Relaxed point defects in InSn2AgS4Se2 (I41/amd)

Each is one defect in a periodic cell, named by the atoms that it adds and removes. Nearby atoms may have rearranged, and its site needn't be the most stable one. Unless it was free, the lattice is the bulk crystal's, which may come from another functional.

One Ag vacancy (Ag7In8S32Se16Sn16), relaxed in r2SCAN:
79
Lattice="-7.7727 -7.7727 0 7.7727 -7.7727 0 11.659 11.659 16.2843" pbc="T T T"
In 0.002 -11.67 0.029
In 7.771 -7.762 0.029
S -1.775 -5.829 0.122
S 1.775 -5.83 0.122
S 1.773 -13.601 0.176
S 6 -5.83 0.176
Ag -3.886 -9.716 1.136
Ag 3.886 -9.716 1.133
S 7.774 -7.65 2.698
S -0.001 -7.64 2.668
Sn -1.807 -5.828 2.676
Sn 1.807 -5.831 2.676
S 0.001 -4.019 2.668
S 7.772 -4.009 2.698
Se -3.886 -7.659 2.755
Se 3.886 -7.661 2.755
Sn 5.973 -5.831 2.756
Sn 9.573 -5.828 2.756
Se -3.886 -3.998 2.755
Se 3.886 -4 2.755
Se 2.055 -5.83 5.392
Se 5.718 1.944 5.392
S 2.086 -9.697 5.458
S 5.687 -9.735 5.458
Sn 3.925 -7.887 5.485
Se 5.782 -5.83 5.457
Sn 3.925 -3.773 5.485
Sn 11.62 -3.772 5.485
S 2.086 -1.962 5.457
S 5.687 -1.924 5.457
Sn 3.848 -0.114 5.485
Se 1.991 1.943 5.457
Ag 7.773 1.943 7.021
S 3.859 -3.697 8.025
S 11.686 -3.696 8.026
S 3.914 -0.19 8.025
S 11.632 -0.19 8.026
In 5.874 -9.654 8.118
In 5.873 -2.005 8.116
In 9.671 -2.005 8.118
In 1.899 -1.882 8.116
S 7.772 -3.801 8.214
S 0.001 -0.085 8.214
S 7.773 -0.177 8.265
S 7.772 4.063 8.265
Ag 3.881 -5.829 9.241
Ag 3.892 1.943 9.241
Sn 7.772 -3.755 10.728
Sn 0.001 -0.131 10.728
S 5.962 -1.954 10.808
S 9.582 -1.955 10.809
Sn 7.772 -0.157 10.808
Sn 7.773 4.043 10.808
S 5.964 5.841 10.809
S 9.583 5.84 10.808
Se 5.93 -5.832 10.884
Se 9.615 -5.827 10.884
Se 5.943 1.945 10.892
Se 9.602 1.941 10.892
Se 7.77 0.106 13.54
Se 15.548 0.111 13.503
Se 7.775 3.78 13.54
Se 15.543 3.776 13.503
S 3.886 0.142 13.609
S 11.66 0.123 13.624
Sn 9.857 1.932 13.612
Sn 13.473 1.932 13.606
Sn 2.072 1.954 13.606
Sn 5.689 1.954 13.612
S 11.66 3.744 13.609
S 3.885 3.763 13.624
Ag 15.569 5.803 15.161
Ag 7.749 5.856 15.161
S 5.656 1.946 16.162
S 9.889 1.941 16.162
S 13.429 1.941 16.158
S 9.889 9.718 16.158
In 11.661 3.888 16.28
In 11.657 7.771 16.28
